Relaxed point defects in Sc6Nb2C7 (Fm-3m)

Each is one defect in a periodic cell, named by the atoms that it adds and removes. Nearby atoms may have rearranged, and its site needn't be the most stable one. Unless it was free, the lattice is the bulk crystal's, which may come from another functional.

One interstitial H atom (C28HNb8Sc24, net moment 1.3 μB), relaxed in r2SCAN with the lattice free:
61
Lattice="0 9.1842 0 -9.1842 0 0 0 0 9.1842" pbc="T T T"
Sc -4.585 0.001 2.181
Sc -9.177 4.593 2.181
C -6.878 0.001 2.292
C -2.291 0.001 2.292
C -9.177 2.299 2.292
Nb -6.88 2.298 2.29
C -4.585 2.297 2.29
Nb -2.29 2.298 2.29
C -6.88 4.593 2.29
C -2.289 4.593 2.29
C -9.177 6.887 2.292
Nb -6.88 6.888 2.29
C -4.585 6.889 2.29
Nb -2.29 6.888 2.29
Sc -9.177 0.001 2.362
Sc -4.585 4.593 2.39
C -9.177 0.001 4.585
Sc -6.989 0.001 4.585
Sc -2.181 0.001 4.585
Sc -9.177 2.189 4.585
C -6.88 2.297 4.585
C -2.289 2.297 4.585
Sc -4.585 2.398 4.585
Sc -6.78 4.593 4.585
C -4.585 4.593 4.585
Sc -2.389 4.593 4.585
Sc -4.585 6.788 4.585
C -6.88 6.889 4.585
C -2.289 6.889 4.585
Sc -9.177 6.997 4.585
Sc -9.177 0.001 6.809
Sc -4.585 4.593 6.781
C -6.878 0.001 6.879
C -2.291 0.001 6.879
C -9.177 2.299 6.879
Nb -6.88 2.298 6.88
C -4.585 2.297 6.881
Nb -2.29 2.298 6.88
C -6.88 4.593 6.881
C -2.289 4.593 6.881
C -9.177 6.887 6.879
Nb -6.88 6.888 6.88
C -4.585 6.889 6.881
Nb -2.29 6.888 6.88
Sc -4.585 0.001 6.989
Sc -9.177 4.593 6.989
H -9.177 0.001 9.177
Sc -6.808 0.001 9.177
C -4.585 0.001 9.177
Sc -2.361 0.001 9.177
Sc -4.585 2.189 9.177
C -6.878 2.299 9.177
C -2.291 2.299 9.177
Sc -9.177 2.37 9.177
C -9.177 4.593 9.177
Sc -6.989 4.593 9.177
Sc -2.181 4.593 9.177
Sc -9.177 6.816 9.177
C -6.878 6.887 9.177
C -2.291 6.887 9.177
Sc -4.585 6.997 9.177
